Relaxed point defects in CsBa6Zr7O21 (P2/m)

Each is one defect in a periodic cell, named by the atoms that it adds and removes. Nearby atoms may have rearranged, and its site needn't be the most stable one. Unless it was free, the lattice is the bulk crystal's, which may come from another functional.

One O vacancy (Ba18Cs3O62Zr21), relaxed in r2SCAN:
104
Lattice="9.4265 0 -0.001 0 12.6353 0 -1.8867 25.2705 13.1998" pbc="T T T"
Cs 0 4.232 0
O 4.713 6.381 0
Cs 0 8.424 0
O 4.713 10.466 0
Cs 0 12.615 0
O 6.36 4.144 0.883
Zr 6.589 6.317 0.931
Zr 6.589 10.53 0.931
O 6.36 12.703 0.883
O 2.171 2.106 1.018
Zr 6.778 2.106 1.032
O 1.998 6.316 1.004
O 6.515 8.424 1.014
O 1.998 10.531 1.004
Ba 3.753 4.291 1.933
Ba 3.771 8.424 1.869
Ba 3.753 12.556 1.933
O 8.4 6.262 2.019
O 8.4 10.585 2.019
O 8.451 14.741 2.028
O 5.512 14.741 2.7
Zr 0.928 6.321 2.819
O 5.611 6.291 2.815
Zr 0.928 10.526 2.819
O 5.611 10.556 2.815
O 0.983 12.644 2.94
Zr 1.032 14.741 2.862
O 0.983 16.838 2.94
O 0.943 8.424 2.953
Ba 7.535 8.424 3.741
O 2.812 10.535 3.814
Ba 7.573 12.59 3.822
Ba 7.573 16.892 3.822
O 2.812 18.948 3.814
O 2.815 14.741 3.857
O 0.019 10.544 4.741
Zr 4.709 10.523 4.712
O 4.729 12.64 4.72
O 0.054 14.741 4.749
Zr 4.723 14.741 4.709
O 4.729 16.842 4.72
O 0.019 18.938 4.741
Zr 4.709 18.96 4.712
O 4.723 21.059 4.704
O 6.629 14.741 5.578
O 6.608 18.951 5.634
Ba 1.881 21.059 5.634
O 6.608 23.166 5.634
Ba 1.889 12.622 5.655
Ba 1.889 16.86 5.655
O -0.943 12.636 6.6
Zr -0.943 14.741 6.6
O 3.77 14.741 6.599
O -0.943 16.847 6.6
Zr -0.943 18.967 6.6
O 3.77 18.956 6.599
O -0.943 21.059 6.6
Zr -0.943 23.15 6.6
O 3.77 23.162 6.599
Ba 5.651 16.86 7.544
Ba 5.651 25.257 7.544
O 0.911 14.741 7.621
O 0.932 18.951 7.565
Ba 5.659 21.059 7.565
O 0.932 23.166 7.565
O 2.811 16.842 8.479
O 7.521 18.938 8.458
Zr 2.831 18.96 8.487
O 2.817 21.059 8.494
Zr 2.831 23.158 8.487
O 7.521 23.18 8.458
O 2.811 25.275 8.479
Zr 2.817 27.376 8.49
O 7.486 27.376 8.45
O 4.725 27.376 9.342
O 4.728 18.948 9.384
O 4.728 23.17 9.384
Ba -0.033 25.225 9.377
Ba -0.033 29.527 9.377
Ba 0.005 21.059 9.458
O 6.597 21.059 10.246
O 6.557 25.279 10.259
Zr 6.508 27.376 10.336
O 6.557 29.473 10.259
O 1.929 23.192 10.383
Zr 6.612 23.161 10.38
O 1.929 31.561 10.383
Zr 6.612 31.592 10.38
O 2.028 27.376 10.499
O -0.86 23.22 11.18
O -0.911 27.376 11.171
O -0.86 31.533 11.18
Ba 3.786 25.192 11.266
Ba 3.786 29.561 11.266
Ba 3.769 33.694 11.33
Zr 0.762 27.376 12.167
O 5.369 27.376 12.181
O 5.542 31.586 12.195
O 1.025 33.694 12.185
O 5.542 35.802 12.195
O 1.18 25.338 12.316
O 1.18 29.415 12.316
Zr 0.951 31.588 12.268
Zr 0.951 35.8 12.268
